Relaxed structures from a DFT study of S at the Σ5 (001) twist grain boundary in fcc Ir

They can include metastable forms and reference structures, such as a clean host or a free molecule. Learned potentials proposed many of the starting structures, and made any amorphous part.

A periodic cell (Ir139S), relaxed in r2SCAN with the first 20 atoms held:
140
Lattice="6.0794 6.0794 0 -6.0794 6.0794 0 -1.2228 -2.4329 27.4378" pbc="T T T"
Ir -0.001 0.001 0.864
Ir -0.001 6.08 0.864
Ir -1.23 2.445 1.172
Ir 1.23 3.635 1.172
Ir -2.444 4.85 1.172
Ir 3.635 4.849 1.172
Ir -3.634 7.31 1.171
Ir 2.445 7.31 1.171
Ir -1.23 8.524 1.172
Ir 1.23 9.714 1.172
Ir -1.815 -0.624 26.271
Ir -0.621 1.839 26.271
Ir -3.026 3.052 26.274
Ir 3.053 3.052 26.274
Ir -5.492 4.243 26.271
Ir 0.587 4.243 26.271
Ir -1.815 5.455 26.271
Ir -0.621 7.919 26.271
Ir -4.259 6.686 26.572
Ir 1.82 6.686 26.572
Ir 0.61 1.816 2.999
Ir -3.037 3.044 3.039
Ir 3.042 3.044 3.04
Ir -0.602 4.274 2.999
Ir -4.263 5.477 3.002
Ir 1.816 5.478 3.002
Ir -1.808 6.69 3.001
Ir 4.273 6.69 3.002
Ir 0.609 7.894 2.999
Ir -0.602 10.353 3
Ir 0.007 0.009 4.938
Ir -1.198 2.445 4.936
Ir 1.21 3.656 4.939
Ir -2.428 4.885 4.936
Ir 3.653 4.883 4.94
Ir 0.006 6.089 4.941
Ir -3.638 7.295 4.938
Ir 2.442 7.293 4.937
Ir -1.198 8.523 4.936
Ir 1.211 9.734 4.939
Ir 0.63 1.837 6.858
Ir -3.029 3.053 6.861
Ir 3.042 3.055 6.867
Ir -0.616 4.273 6.86
Ir -4.247 5.475 6.855
Ir 1.83 5.474 6.859
Ir -1.812 6.717 6.858
Ir 4.271 6.714 6.86
Ir 0.634 7.914 6.856
Ir -0.609 10.344 6.857
Ir 0.012 0.019 8.775
Ir -1.199 2.456 8.787
Ir 1.211 3.666 8.785
Ir -2.423 4.895 8.788
Ir 3.669 4.892 8.769
Ir 0.007 6.097 8.779
Ir -3.639 7.298 8.785
Ir 2.448 7.307 8.783
Ir -1.19 8.526 8.783
Ir 1.222 9.748 8.776
Ir -1.79 0.625 10.717
Ir 0.607 1.831 10.716
Ir -3.014 3.089 10.701
Ir 3.05 3.064 10.668
Ir -0.597 4.29 10.73
Ir -4.256 5.495 10.716
Ir 1.842 5.491 10.692
Ir -1.816 6.707 10.721
Ir 0.626 7.919 10.707
Ir -0.589 10.362 10.713
Ir 1.261 3.64 12.535
Ir -4.851 3.652 12.55
Ir 3.649 4.867 12.546
Ir 2.492 7.344 12.54
Ir -1.232 8.561 12.549
Ir -1.208 2.47 12.562
Ir -3.638 7.341 12.554
Ir -2.532 4.854 12.707
Ir 0.159 6.164 12.688
Ir -0.003 0.005 12.847
S -1.226 5.593 14.355
Ir 3.021 3.004 14.594
Ir -3.07 2.971 14.661
Ir -0.624 1.795 14.903
Ir -5.5 4.238 14.899
Ir 0.579 4.249 14.912
Ir 4.259 5.455 14.899
Ir -4.31 6.651 14.868
Ir 1.816 6.654 14.89
Ir -0.635 7.84 14.914
Ir -2.453 1.206 16.728
Ir 1.211 2.411 16.714
Ir -1.27 3.62 16.737
Ir -3.658 4.845 16.707
Ir 2.425 4.83 16.739
Ir 1.225 8.492 16.724
Ir -1.242 9.687 16.712
Ir -0.013 -0.018 16.765
Ir -0.003 6.058 16.816
Ir -2.473 7.281 16.75
Ir -1.861 5.455 18.637
Ir -1.845 -0.626 18.665
Ir -0.613 1.804 18.667
Ir -3.056 3.027 18.654
Ir 3.022 3.027 18.659
Ir -5.489 4.225 18.658
Ir 0.588 4.219 18.661
Ir -4.259 6.664 18.665
Ir 1.822 6.669 18.67
Ir -0.622 7.892 18.658
Ir -0.016 -0.008 20.581
Ir -2.451 1.209 20.578
Ir -4.885 2.407 20.588
Ir 1.198 2.409 20.592
Ir -1.233 3.639 20.573
Ir -3.661 4.849 20.583
Ir 2.426 4.836 20.578
Ir -0.012 6.055 20.59
Ir -2.439 7.29 20.584
Ir -1.215 9.721 20.573
Ir -1.833 -0.605 22.504
Ir -0.619 1.806 22.509
Ir -3.061 3.031 22.497
Ir 3.021 3.031 22.5
Ir -5.471 4.243 22.503
Ir 0.612 4.241 22.504
Ir -1.832 5.47 22.503
Ir -4.263 6.675 22.51
Ir 1.813 6.677 22.51
Ir -0.621 7.883 22.505
Ir 0.005 -0.003 24.445
Ir -2.453 1.209 24.442
Ir -4.868 2.417 24.448
Ir 1.213 2.415 24.448
Ir -1.226 3.641 24.4
Ir -3.655 4.868 24.438
Ir 2.427 4.867 24.439
Ir 0.005 6.073 24.444
Ir -2.448 7.29 24.442
Ir -1.222 9.722 24.399

A periodic cell (Ir139S), relaxed in r2SCAN with the first 20 atoms held:
140
Lattice="6.0794 6.0794 0 -6.0794 6.0794 0 -1.2228 -2.4329 27.4378" pbc="T T T"
Ir -0.001 0.001 0.864
Ir -0.001 6.08 0.864
Ir -1.23 2.445 1.172
Ir 1.23 3.635 1.172
Ir -2.444 4.85 1.172
Ir 3.635 4.849 1.172
Ir -3.634 7.31 1.171
Ir 2.445 7.31 1.171
Ir -1.23 8.524 1.172
Ir 1.23 9.714 1.172
Ir -1.815 -0.624 26.271
Ir -0.621 1.839 26.271
Ir -3.026 3.052 26.274
Ir 3.053 3.052 26.274
Ir -5.492 4.243 26.271
Ir 0.587 4.243 26.271
Ir -1.815 5.455 26.271
Ir -0.621 7.919 26.271
Ir -4.259 6.686 26.572
Ir 1.82 6.686 26.572
Ir 0.611 1.813 2.994
Ir -3.035 3.043 3.04
Ir 3.046 3.042 3.042
Ir -0.6 4.27 3
Ir -4.261 5.476 3.003
Ir 1.818 5.473 3.003
Ir -1.805 6.687 3.001
Ir 4.274 6.689 3.002
Ir 0.611 7.892 2.995
Ir -0.599 10.353 3.001
Ir 0.012 0.006 4.941
Ir -1.195 2.44 4.938
Ir 1.215 3.65 4.939
Ir -2.426 4.881 4.938
Ir 3.658 4.88 4.938
Ir 0.012 6.082 4.939
Ir -3.633 7.291 4.937
Ir 2.448 7.288 4.936
Ir -1.193 8.518 4.939
Ir 1.213 9.728 4.935
Ir 0.639 7.908 6.85
Ir 0.64 1.83 6.856
Ir 3.058 3.047 6.861
Ir -3.039 3.052 6.868
Ir -0.609 4.25 6.862
Ir -4.24 5.478 6.864
Ir 1.837 5.465 6.857
Ir -1.791 6.702 6.864
Ir 4.273 6.711 6.859
Ir -0.606 10.348 6.861
Ir 0.012 0.009 8.78
Ir -1.183 2.444 8.783
Ir 1.227 3.658 8.782
Ir -2.412 4.878 8.775
Ir 3.668 4.895 8.805
Ir 0.015 6.09 8.776
Ir -3.63 7.289 8.779
Ir 2.455 7.293 8.785
Ir -1.177 8.526 8.782
Ir 1.236 9.726 8.774
Ir 3.064 3.038 10.628
Ir -1.801 0.609 10.735
Ir 0.627 1.81 10.717
Ir -3.017 3.047 10.679
Ir -0.566 4.277 10.727
Ir -4.248 5.487 10.714
Ir 1.836 5.507 10.69
Ir -1.786 6.684 10.702
Ir 0.63 7.903 10.729
Ir -0.574 10.383 10.702
Ir -1.194 2.455 12.542
Ir -4.832 3.655 12.541
Ir 1.279 3.665 12.531
Ir -2.416 4.855 12.542
Ir -3.61 7.296 12.549
Ir -1.207 8.53 12.529
Ir 2.476 7.339 12.572
Ir 0.07 0.02 12.783
Ir 0.042 6.089 12.848
S 3.529 4.258 13.076
Ir -3.053 3.045 14.596
Ir 4.257 5.571 14.728
Ir 2.952 2.89 14.756
Ir -0.621 1.813 14.892
Ir -5.514 4.253 14.88
Ir 0.551 4.274 14.892
Ir -1.832 5.472 14.894
Ir -4.312 6.634 14.898
Ir 1.77 6.682 14.886
Ir -0.607 7.861 14.907
Ir -0.054 -0.02 16.742
Ir -2.46 1.213 16.723
Ir 1.194 2.413 16.734
Ir -1.249 3.632 16.725
Ir -3.673 4.836 16.724
Ir 2.402 4.858 16.721
Ir -2.457 7.276 16.749
Ir 1.204 8.511 16.725
Ir -1.256 9.719 16.706
Ir -0.027 6.073 16.775
Ir -1.861 -0.614 18.653
Ir -0.634 1.818 18.664
Ir -3.066 3.029 18.659
Ir 3.015 3.034 18.655
Ir -5.502 4.241 18.653
Ir 0.588 4.232 18.657
Ir -1.858 5.453 18.671
Ir -4.274 6.671 18.665
Ir 1.815 6.679 18.663
Ir -0.633 7.907 18.656
Ir -0.017 -0.016 20.588
Ir -2.449 1.215 20.586
Ir -4.891 2.418 20.583
Ir 1.19 2.413 20.585
Ir -1.23 3.643 20.577
Ir -3.666 4.852 20.582
Ir 2.412 4.855 20.583
Ir -0.019 6.071 20.582
Ir -2.448 7.297 20.582
Ir -1.238 9.728 20.574
Ir -1.837 -0.603 22.505
Ir -0.625 1.809 22.505
Ir -3.064 3.037 22.5
Ir 3.014 3.037 22.498
Ir -5.475 4.246 22.505
Ir 0.606 4.247 22.505
Ir -1.835 5.476 22.502
Ir -4.269 6.681 22.51
Ir 1.81 6.683 22.509
Ir -0.626 7.889 22.504
Ir 0.003 -0.002 24.444
Ir -2.455 1.212 24.444
Ir -4.87 2.419 24.443
Ir 1.21 2.419 24.443
Ir -1.225 3.643 24.4
Ir -3.656 4.87 24.439
Ir 2.423 4.872 24.44
Ir 0.001 6.078 24.444
Ir -2.455 7.291 24.443
Ir -1.226 9.722 24.4

A periodic cell (Ir139S), relaxed in r2SCAN with the first 20 atoms held:
140
Lattice="6.0794 6.0794 0 -6.0794 6.0794 0 -1.2228 -2.4329 27.4378" pbc="T T T"
Ir -0.001 0.001 0.864
Ir -0.001 6.08 0.864
Ir -1.23 2.445 1.172
Ir 1.23 3.635 1.172
Ir -2.444 4.85 1.172
Ir 3.635 4.849 1.172
Ir -3.634 7.31 1.171
Ir 2.445 7.31 1.171
Ir -1.23 8.524 1.172
Ir 1.23 9.714 1.172
Ir -1.815 -0.624 26.271
Ir -0.621 1.839 26.271
Ir -3.026 3.052 26.274
Ir 3.053 3.052 26.274
Ir -5.492 4.243 26.271
Ir 0.587 4.243 26.271
Ir -1.815 5.455 26.271
Ir -0.621 7.919 26.271
Ir -4.259 6.686 26.572
Ir 1.82 6.686 26.572
Ir 0.602 1.805 2.999
Ir -3.043 3.037 3.039
Ir 3.034 3.038 3.041
Ir -0.609 4.267 2.995
Ir -4.27 5.47 3.003
Ir 1.807 5.472 3.001
Ir -1.815 6.686 3.003
Ir 4.263 6.682 3.003
Ir 0.603 7.888 3
Ir -0.609 10.346 2.994
Ir -0.009 -0.006 4.941
Ir -1.211 2.431 4.934
Ir 1.196 3.641 4.939
Ir -2.445 4.871 4.936
Ir 3.636 4.868 4.937
Ir -0.009 6.076 4.939
Ir -3.655 7.279 4.939
Ir 2.429 7.278 4.938
Ir -1.213 8.508 4.939
Ir 1.198 9.718 4.938
Ir 0.609 1.81 6.86
Ir -3.037 3.026 6.868
Ir 3.025 3.032 6.86
Ir -0.636 4.251 6.85
Ir -4.27 5.447 6.86
Ir 1.795 5.456 6.864
Ir -1.834 6.693 6.857
Ir 4.244 6.68 6.864
Ir 0.612 7.907 6.861
Ir -0.637 10.329 6.856
Ir -0.008 -0.01 8.78
Ir -1.232 2.431 8.775
Ir 1.181 3.631 8.782
Ir -2.452 4.865 8.785
Ir 3.633 4.868 8.779
Ir -0.011 6.068 8.776
Ir -3.664 7.263 8.805
Ir 2.415 7.279 8.776
Ir -1.222 8.5 8.782
Ir 1.187 9.714 8.783
Ir 3.02 3.041 10.627
Ir -1.828 0.591 10.713
Ir 0.578 1.776 10.702
Ir -3.056 3.029 10.679
Ir -0.624 4.256 10.73
Ir -4.274 5.469 10.734
Ir 1.789 5.473 10.702
Ir -1.832 6.651 10.69
Ir 0.571 7.882 10.727
Ir -0.622 10.349 10.716
Ir -1.239 2.423 12.541
Ir -4.878 3.624 12.542
Ir 1.214 3.626 12.531
Ir 3.616 4.861 12.547
Ir 2.422 7.302 12.543
Ir -1.272 8.494 12.53
Ir -2.469 4.816 12.572
Ir -0.063 -0.026 12.781
Ir -0.031 6.067 12.848
S -3.525 7.896 13.075
Ir -3.039 3.036 14.596
Ir -4.269 6.591 14.727
Ir 3.113 3.191 14.756
Ir -0.582 1.827 14.883
Ir -5.472 4.268 14.891
Ir 0.592 4.298 14.905
Ir -1.782 5.479 14.888
Ir 4.299 5.526 14.899
Ir 1.819 6.69 14.892
Ir -0.566 7.885 14.894
Ir 0.046 0.026 16.74
Ir -2.421 1.244 16.724
Ir 1.245 2.441 16.71
Ir -1.213 3.647 16.723
Ir -3.633 4.866 16.724
Ir 2.443 4.884 16.749
Ir -2.418 7.3 16.72
Ir 1.239 8.527 16.728
Ir -1.205 9.746 16.73
Ir 0.018 6.09 16.776
Ir -1.817 -0.591 18.657
Ir -0.589 1.837 18.653
Ir 3.051 3.046 18.654
Ir -3.027 3.05 18.659
Ir -5.455 4.26 18.663
Ir 0.623 4.251 18.657
Ir -1.827 5.481 18.656
Ir -4.23 6.694 18.661
Ir 1.845 6.707 18.679
Ir -0.598 7.927 18.657
Ir 0.011 0.001 20.588
Ir -2.418 1.237 20.581
Ir -4.867 2.435 20.585
Ir 1.219 2.429 20.582
Ir -1.206 3.661 20.576
Ir -3.635 4.875 20.587
Ir 2.445 4.871 20.582
Ir 0.011 6.074 20.582
Ir -2.416 7.313 20.582
Ir -1.208 9.744 20.577
Ir -1.816 -0.591 22.506
Ir -0.605 1.82 22.506
Ir -3.046 3.049 22.5
Ir 3.035 3.049 22.497
Ir -5.456 4.258 22.504
Ir 0.626 4.257 22.503
Ir -1.816 5.487 22.504
Ir -4.249 6.693 22.51
Ir 1.829 6.694 22.507
Ir -0.606 7.898 22.506
Ir 0.013 0.005 24.446
Ir -2.444 1.218 24.442
Ir -4.861 2.425 24.44
Ir 1.22 2.425 24.441
Ir -1.216 3.649 24.401
Ir -3.647 4.876 24.44
Ir 2.433 4.876 24.439
Ir 0.013 6.083 24.445
Ir -2.444 7.297 24.442
Ir -1.217 9.728 24.402

A periodic cell (Ir139S), relaxed in r2SCAN with the first 20 atoms held:
140
Lattice="6.0794 6.0794 0 -6.0794 6.0794 0 -1.2228 -2.4329 27.4378" pbc="T T T"
Ir -0.001 0.001 0.864
Ir -0.001 6.08 0.864
Ir -1.23 2.445 1.172
Ir 1.23 3.635 1.172
Ir -2.444 4.85 1.172
Ir 3.635 4.849 1.172
Ir -3.634 7.31 1.171
Ir 2.445 7.31 1.171
Ir -1.23 8.524 1.172
Ir 1.23 9.714 1.172
Ir -1.815 -0.624 26.271
Ir -0.621 1.839 26.271
Ir -3.026 3.052 26.274
Ir 3.053 3.052 26.274
Ir -5.492 4.243 26.271
Ir 0.587 4.243 26.271
Ir -1.815 5.455 26.271
Ir -0.621 7.919 26.271
Ir -4.259 6.686 26.572
Ir 1.82 6.686 26.572
Ir 0.611 1.809 3
Ir -3.036 3.037 3.039
Ir 3.045 3.038 3.04
Ir -0.601 4.266 3.001
Ir -4.262 5.471 3
Ir 1.818 5.47 3
Ir -1.806 6.684 3.001
Ir 4.274 6.683 3.001
Ir 0.61 7.887 3
Ir -0.6 10.345 3.002
Ir 0.01 -0.005 4.94
Ir -1.194 2.429 4.937
Ir 1.215 3.641 4.938
Ir -2.424 4.87 4.939
Ir 3.656 4.87 4.939
Ir 0.01 6.074 4.938
Ir -3.635 7.28 4.937
Ir 2.446 7.279 4.936
Ir -1.196 8.508 4.941
Ir 1.213 9.718 4.938
Ir 0.639 1.814 6.859
Ir -3.025 3.031 6.861
Ir 3.056 3.039 6.868
Ir -0.604 4.248 6.855
Ir -4.244 5.448 6.857
Ir 1.838 5.452 6.859
Ir -1.814 6.69 6.856
Ir 4.275 6.696 6.859
Ir 0.637 7.89 6.86
Ir -0.605 10.331 6.86
Ir 0.018 -0.005 8.779
Ir -1.183 2.425 8.788
Ir 1.219 3.64 8.785
Ir -2.41 4.859 8.777
Ir 3.667 4.87 8.785
Ir 0.02 6.069 8.776
Ir -3.632 7.271 8.784
Ir 2.456 7.28 8.787
Ir -1.187 8.49 8.77
Ir 1.229 9.711 8.783
Ir -1.789 0.598 10.73
Ir 0.629 1.817 10.722
Ir -2.989 3.016 10.7
Ir 3.064 3.031 10.669
Ir -0.584 4.257 10.719
Ir -4.239 5.455 10.707
Ir 1.832 5.474 10.716
Ir -1.797 6.669 10.712
Ir 0.626 7.872 10.718
Ir -0.587 10.319 10.693
Ir -4.813 3.593 12.54
Ir 3.64 4.821 12.537
Ir -1.209 8.508 12.544
Ir 1.263 3.643 12.552
Ir -2.428 4.852 12.551
Ir -3.594 7.316 12.551
Ir 2.472 7.292 12.563
Ir 0.087 -0.156 12.687
Ir -1.223 2.533 12.71
Ir 0.011 6.084 12.848
S -0.494 1.221 14.359
Ir 2.999 3.052 14.595
Ir -3.113 3.065 14.661
Ir -5.509 4.256 14.895
Ir 0.565 4.303 14.87
Ir -1.844 5.495 14.899
Ir 4.247 5.492 14.912
Ir -4.322 6.706 14.909
Ir 1.789 6.699 14.897
Ir -0.631 7.897 14.902
Ir -2.467 1.262 16.739
Ir 1.201 2.466 16.75
Ir -1.238 3.651 16.704
Ir -3.672 4.853 16.727
Ir 2.405 4.867 16.714
Ir -2.475 7.312 16.718
Ir 1.207 8.525 16.727
Ir -1.256 9.726 16.736
Ir -0.026 0 16.814
Ir -0.022 6.091 16.764
Ir -0.629 1.854 18.636
Ir -1.866 -0.59 18.658
Ir -3.056 3.049 18.655
Ir 3.021 3.05 18.658
Ir -5.49 4.252 18.663
Ir 0.583 4.256 18.656
Ir -1.859 5.485 18.659
Ir -4.271 6.698 18.668
Ir 1.801 6.687 18.674
Ir -0.63 7.918 18.667
Ir -0.019 0 20.589
Ir -2.444 1.235 20.581
Ir -4.89 2.445 20.578
Ir 1.19 2.432 20.585
Ir -1.234 3.665 20.575
Ir -3.667 4.873 20.586
Ir 2.414 4.872 20.592
Ir -0.003 6.085 20.582
Ir -2.442 7.298 20.58
Ir -1.25 9.735 20.57
Ir -1.836 -0.593 22.504
Ir -0.626 1.819 22.503
Ir -3.065 3.049 22.497
Ir 3.014 3.048 22.5
Ir -5.474 4.259 22.505
Ir 0.603 4.257 22.506
Ir -1.833 5.489 22.504
Ir -4.267 6.694 22.51
Ir 1.813 6.692 22.513
Ir -0.621 7.901 22.504
Ir 0 0.003 24.442
Ir -2.454 1.221 24.444
Ir -4.87 2.426 24.439
Ir 1.21 2.423 24.439
Ir -1.225 3.65 24.399
Ir -3.657 4.878 24.447
Ir 2.424 4.876 24.447
Ir 0.003 6.085 24.444
Ir -2.453 7.296 24.443
Ir -1.227 9.726 24.4

A periodic cell (Ir139S), relaxed in r2SCAN with the first 20 atoms held:
140
Lattice="6.0794 6.0794 0 -6.0794 6.0794 0 -1.2228 -2.4329 27.4378" pbc="T T T"
Ir -0.001 0.001 0.864
Ir -0.001 6.08 0.864
Ir -1.23 2.445 1.172
Ir 1.23 3.635 1.172
Ir -2.444 4.85 1.172
Ir 3.635 4.849 1.172
Ir -3.634 7.31 1.171
Ir 2.445 7.31 1.171
Ir -1.23 8.524 1.172
Ir 1.23 9.714 1.172
Ir -1.815 -0.624 26.271
Ir -0.621 1.839 26.271
Ir -3.026 3.052 26.274
Ir 3.053 3.052 26.274
Ir -5.492 4.243 26.271
Ir 0.587 4.243 26.271
Ir -1.815 5.455 26.271
Ir -0.621 7.919 26.271
Ir -4.259 6.686 26.572
Ir 1.82 6.686 26.572
Ir 0.607 1.806 3
Ir -3.036 3.037 3.04
Ir 3.042 3.033 3.041
Ir -0.6 4.263 3.003
Ir -4.265 5.468 2.995
Ir 1.815 5.469 2.994
Ir -1.805 6.682 3.001
Ir 4.271 6.683 3.002
Ir 0.61 7.886 3.002
Ir -0.605 10.343 3.003
Ir 0.005 -0.01 4.939
Ir -1.197 2.427 4.938
Ir 1.212 3.634 4.938
Ir -2.43 4.868 4.933
Ir 3.651 4.865 4.937
Ir 0.007 6.069 4.941
Ir -3.64 7.274 4.939
Ir 2.442 7.277 4.939
Ir -1.199 8.503 4.939
Ir 1.21 9.714 4.937
Ir 0.625 1.794 6.864
Ir -3.026 3.041 6.867
Ir 3.05 3.023 6.86
Ir -0.6 4.242 6.865
Ir -4.25 5.443 6.851
Ir 1.832 5.442 6.855
Ir -1.809 6.687 6.86
Ir 4.252 6.689 6.861
Ir 0.634 7.887 6.858
Ir -0.613 10.322 6.859
Ir 0.012 -0.013 8.776
Ir -1.199 2.412 8.775
Ir 1.213 3.631 8.778
Ir -2.43 4.846 8.774
Ir 3.659 4.855 8.782
Ir 0.011 6.069 8.78
Ir -3.631 7.258 8.781
Ir 2.446 7.264 8.783
Ir -1.182 8.493 8.806
Ir 1.215 9.705 8.785
Ir 3.039 3.017 10.626
Ir -1.801 0.569 10.725
Ir 0.607 1.789 10.701
Ir -3.028 3.02 10.679
Ir -0.59 4.251 10.714
Ir -4.254 5.453 10.727
Ir 1.812 5.455 10.716
Ir -1.774 6.656 10.701
Ir 0.612 7.884 10.736
Ir -0.57 10.323 10.693
Ir -1.219 2.415 12.54
Ir 1.22 3.614 12.547
Ir -2.423 4.834 12.541
Ir 3.666 4.803 12.529
Ir -3.623 7.291 12.527
Ir 2.459 7.278 12.542
Ir -4.813 3.612 12.572
Ir 0.016 -0.038 12.848
Ir 0.027 6.012 12.782
S -1.819 8.634 13.086
Ir -3.037 3.048 14.598
Ir -0.512 7.894 14.732
Ir 2.879 3.128 14.757
Ir -0.619 1.828 14.898
Ir -5.482 4.3 14.89
Ir 0.547 4.305 14.9
Ir -1.831 5.511 14.877
Ir 4.273 5.521 14.891
Ir -4.305 6.681 14.899
Ir 1.807 6.693 14.887
Ir -2.455 1.239 16.73
Ir 1.196 2.449 16.748
Ir -1.252 3.666 16.72
Ir -3.652 4.875 16.727
Ir 2.406 4.882 16.736
Ir -0.027 6.13 16.743
Ir -2.445 7.327 16.711
Ir 1.214 8.533 16.723
Ir -1.226 9.749 16.717
Ir -0.011 0.027 16.774
Ir -1.853 -0.592 18.657
Ir -0.633 1.85 18.671
Ir -3.055 3.058 18.658
Ir 3.029 3.057 18.655
Ir -5.484 4.261 18.656
Ir 0.59 4.267 18.658
Ir -1.844 5.497 18.654
Ir -4.254 6.706 18.663
Ir 1.814 6.708 18.672
Ir -0.619 7.933 18.652
Ir -0.004 0.008 20.582
Ir -2.442 1.233 20.584
Ir -4.884 2.441 20.588
Ir 1.198 2.44 20.582
Ir -1.233 3.668 20.574
Ir -3.657 4.88 20.583
Ir 2.418 4.878 20.585
Ir -0.011 6.086 20.589
Ir -2.436 7.32 20.582
Ir -1.229 9.75 20.575
Ir -1.83 -0.589 22.505
Ir -0.621 1.823 22.503
Ir -3.061 3.053 22.501
Ir 3.019 3.053 22.498
Ir -5.469 4.263 22.504
Ir 0.609 4.261 22.504
Ir -1.831 5.492 22.506
Ir -4.263 6.698 22.508
Ir 1.815 6.698 22.509
Ir -0.62 7.904 22.506
Ir 0.005 0.007 24.445
Ir -2.452 1.219 24.443
Ir -4.868 2.427 24.441
Ir 1.211 2.428 24.44
Ir -1.224 3.65 24.4
Ir -3.654 4.88 24.442
Ir 2.425 4.878 24.442
Ir 0.005 6.084 24.445
Ir -2.452 7.301 24.443
Ir -1.224 9.73 24.4

A periodic cell (Ir139S), relaxed in r2SCAN with the first 20 atoms held:
140
Lattice="6.0794 6.0794 0 -6.0794 6.0794 0 -1.2228 -2.4329 27.4378" pbc="T T T"
Ir -0.001 0.001 0.864
Ir -0.001 6.08 0.864
Ir -1.23 2.445 1.172
Ir 1.23 3.635 1.172
Ir -2.444 4.85 1.172
Ir 3.635 4.849 1.172
Ir -3.634 7.31 1.171
Ir 2.445 7.31 1.171
Ir -1.23 8.524 1.172
Ir 1.23 9.714 1.172
Ir -1.815 -0.624 26.271
Ir -0.621 1.839 26.271
Ir -3.026 3.052 26.274
Ir 3.053 3.052 26.274
Ir -5.492 4.243 26.271
Ir 0.587 4.243 26.271
Ir -1.815 5.455 26.271
Ir -0.621 7.919 26.271
Ir -4.259 6.686 26.572
Ir 1.82 6.686 26.572
Ir 0.607 1.816 3.002
Ir -3.043 3.043 3.04
Ir 3.038 3.047 3.04
Ir -0.608 4.272 3.002
Ir -4.268 5.477 3.002
Ir 1.808 5.478 3.002
Ir -1.812 6.69 2.995
Ir 4.267 6.691 2.995
Ir 0.602 7.896 3.002
Ir -0.605 10.353 3
Ir -0.003 0.011 4.938
Ir -1.207 2.447 4.937
Ir 1.201 3.657 4.939
Ir -2.44 4.883 4.938
Ir 3.643 4.886 4.939
Ir -0.004 6.091 4.941
Ir -3.649 7.294 4.937
Ir 2.432 7.292 4.934
Ir -1.21 8.526 4.938
Ir 1.199 9.732 4.938
Ir 0.616 1.837 6.857
Ir -3.051 3.04 6.868
Ir 3.032 3.058 6.861
Ir -0.631 4.273 6.859
Ir -4.249 5.47 6.861
Ir 1.812 5.473 6.861
Ir -1.829 6.718 6.854
Ir 4.252 6.717 6.85
Ir 0.602 7.918 6.864
Ir -0.622 10.366 6.865
Ir -0.009 0.015 8.776
Ir -1.212 2.455 8.784
Ir 1.186 3.667 8.806
Ir -2.443 4.897 8.784
Ir 3.634 4.903 8.78
Ir -0.009 6.091 8.781
Ir -3.657 7.305 8.782
Ir 2.432 7.314 8.774
Ir -1.21 8.528 8.778
Ir 1.202 9.748 8.775
Ir 3.044 3.064 10.627
Ir -1.822 0.629 10.727
Ir 0.573 1.837 10.692
Ir -3.046 3.059 10.679
Ir -0.608 4.278 10.736
Ir -4.274 5.512 10.724
Ir 1.778 5.504 10.702
Ir -1.809 6.706 10.716
Ir 0.594 7.911 10.714
Ir -0.604 10.373 10.702
Ir -4.853 3.666 12.54
Ir -2.455 4.882 12.541
Ir 3.626 4.869 12.527
Ir 2.428 7.325 12.542
Ir -3.663 7.359 12.53
Ir -1.214 8.547 12.548
Ir -1.258 2.472 12.572
Ir -0.008 0.034 12.848
Ir -0.02 6.148 12.779
S 1.819 3.529 13.088
Ir -3.052 3.03 14.597
Ir 0.498 4.262 14.727
Ir 3.193 2.95 14.759
Ir -0.61 1.776 14.891
Ir -5.475 4.249 14.896
Ir -1.819 5.466 14.89
Ir 4.294 5.477 14.902
Ir -4.283 6.638 14.889
Ir 1.82 6.648 14.874
Ir -0.561 7.851 14.903
Ir -2.441 1.202 16.726
Ir 1.218 2.408 16.72
Ir -1.222 3.624 16.72
Ir -3.639 4.838 16.73
Ir 2.432 4.83 16.71
Ir 0.018 6.031 16.744
Ir -2.42 7.274 16.737
Ir 1.243 8.49 16.723
Ir -1.203 9.707 16.747
Ir 0.004 -0.025 16.775
Ir -1.837 -0.627 18.656
Ir -0.605 1.816 18.656
Ir -3.035 3.019 18.658
Ir 3.039 3.02 18.655
Ir -5.455 4.226 18.672
Ir 0.611 4.224 18.652
Ir -1.824 5.449 18.666
Ir -4.238 6.67 18.664
Ir 1.834 6.661 18.661
Ir -0.598 7.889 18.659
Ir -0.002 -0.024 20.582
Ir -2.425 1.207 20.583
Ir -4.863 2.408 20.581
Ir 1.212 2.406 20.583
Ir -1.211 3.636 20.581
Ir 2.433 4.847 20.582
Ir -3.641 4.856 20.585
Ir 0.004 6.057 20.589
Ir -2.421 7.289 20.584
Ir -1.215 9.715 20.574
Ir -1.822 -0.609 22.503
Ir -0.61 1.803 22.505
Ir -3.049 3.032 22.5
Ir 3.03 3.032 22.497
Ir -5.458 4.241 22.503
Ir 0.62 4.241 22.506
Ir -1.821 5.471 22.504
Ir -4.255 6.678 22.51
Ir 1.825 6.676 22.511
Ir -0.608 7.883 22.505
Ir 0.009 -0.005 24.444
Ir -2.446 1.209 24.445
Ir -4.862 2.417 24.441
Ir 1.217 2.415 24.441
Ir -1.219 3.641 24.401
Ir -3.649 4.868 24.44
Ir 2.431 4.866 24.439
Ir 0.011 6.075 24.446
Ir -2.446 7.291 24.445
Ir -1.219 9.72 24.4
